Relaxed structures: Ibam SiS2(010) on Fm-3m PbSe(100)

5 cells of SiS2(010) on 8 of PbSe(100), with [201] along [001]; the film is strained by −0.5% and −1.5% in the plane and +1.6% along its normal. The learned potential PET-MAD placed the film on the substrate, for up to three pairs of terminations. DFT then relaxed up to 6 Å on each side of the interface, with the rest of the substrate held and the rest of the film rigid, and the same atoms of each slab alone.

The strained slab of Ibam SiS2(010) alone (80 S and 40 Si atoms), relaxed in r2SCAN+rVV10:
120
Lattice="8.6904 8.6904 0 -8.6904 8.6904 0 0 0 30.24" pbc="T T F"
S 0.002 0.131 6.644
S -1.883 3.166 6.644
S 1.738 5.345 6.643
S 5.069 6.643 6.643
S -3.475 7.082 6.643
S -0.145 8.382 6.642
S -5.358 10.119 6.643
S 3.476 10.558 6.643
S -1.738 12.296 6.643
S 1.593 13.595 6.643
Si -0.94 1.648 7.805
Si 3.403 5.995 7.804
Si 0.797 6.863 7.803
Si -1.81 7.733 7.803
Si -4.417 8.6 7.804
Si -7.023 9.47 7.805
Si 5.142 11.208 7.804
Si 2.535 12.076 7.804
Si -0.073 12.947 7.805
Si -2.68 13.815 7.804
S -0.872 6.201 8.949
S 0.728 2.309 8.954
S 4.341 4.463 8.95
S 2.465 7.524 8.953
S -6.085 7.938 8.95
S -2.749 9.261 8.953
S 6.081 9.678 8.95
S 0.866 11.415 8.95
S 4.203 12.736 8.954
S -1.012 14.475 8.953
S -1.744 3.587 11.574
S 1.597 4.925 11.568
S -3.617 6.663 11.568
S 5.208 7.064 11.574
S -0.006 8.802 11.574
S 3.335 10.139 11.568
S -5.22 10.54 11.574
S -1.879 11.877 11.568
S 1.732 14.016 11.574
S -0.141 17.091 11.568
Si 2.534 3.388 12.709
Si -0.073 4.258 12.71
Si -2.681 5.126 12.709
Si -5.287 5.997 12.71
Si 6.88 7.735 12.71
Si 4.272 8.602 12.709
Si 1.665 9.473 12.71
Si -0.943 10.341 12.709
Si -3.549 11.211 12.71
Si 0.796 15.555 12.709
S -1.009 5.796 13.847
S -6.224 7.534 13.847
S 5.943 9.273 13.847
S 0.729 11.011 13.847
S -4.486 12.749 13.847
S 0.863 2.724 13.853
S -4.351 4.463 13.853
S 2.601 7.939 13.853
S -2.614 9.677 13.853
S -0.875 14.891 13.853
S -0.006 0.111 16.397
S -1.879 3.187 16.392
S 1.732 5.325 16.397
S 5.073 6.663 16.392
S -3.482 7.064 16.397
S -0.141 8.401 16.392
S -5.356 10.139 16.392
S 3.47 10.54 16.397
S -1.744 12.278 16.397
S 1.597 13.615 16.392
Si -0.943 1.65 17.533
Si 3.404 5.997 17.534
Si 0.795 6.864 17.533
Si -1.811 7.735 17.534
Si -4.419 8.602 17.533
Si -7.025 9.473 17.534
Si 5.142 11.211 17.534
Si 2.534 12.079 17.533
Si -0.073 12.949 17.534
Si -2.681 13.817 17.533
S 0.729 2.32 18.67
S 4.339 4.463 18.676
S -0.875 6.201 18.676
S 2.467 7.534 18.67
S -6.09 7.939 18.676
S -2.747 9.273 18.67
S 6.077 9.677 18.676
S 0.863 11.415 18.676
S 4.205 12.749 18.67
S -1.009 14.487 18.67
S -1.74 3.597 21.293
S 1.597 4.92 21.287
S -3.617 6.658 21.287
S 5.213 7.073 21.293
S -0.002 8.811 21.293
S 3.335 10.134 21.287
S -5.216 10.549 21.293
S -1.879 11.872 21.287
S 1.736 14.025 21.293
S -0.141 17.086 21.287
Si 2.537 3.392 22.437
Si -0.07 4.26 22.436
Si -2.678 5.13 22.437
Si -5.285 5.998 22.436
Si 6.882 7.736 22.436
Si 4.275 8.606 22.437
Si 1.668 9.475 22.436
Si -0.94 10.345 22.437
Si -3.547 11.213 22.436
Si 0.798 15.559 22.437
S 0.87 2.743 23.598
S -4.344 4.481 23.598
S -1.012 5.779 23.598
S -6.227 7.517 23.598
S 2.608 7.957 23.598
S 5.94 9.255 23.598
S -2.606 9.695 23.598
S 0.726 10.993 23.598
S -4.489 12.732 23.598
S -0.868 14.909 23.598
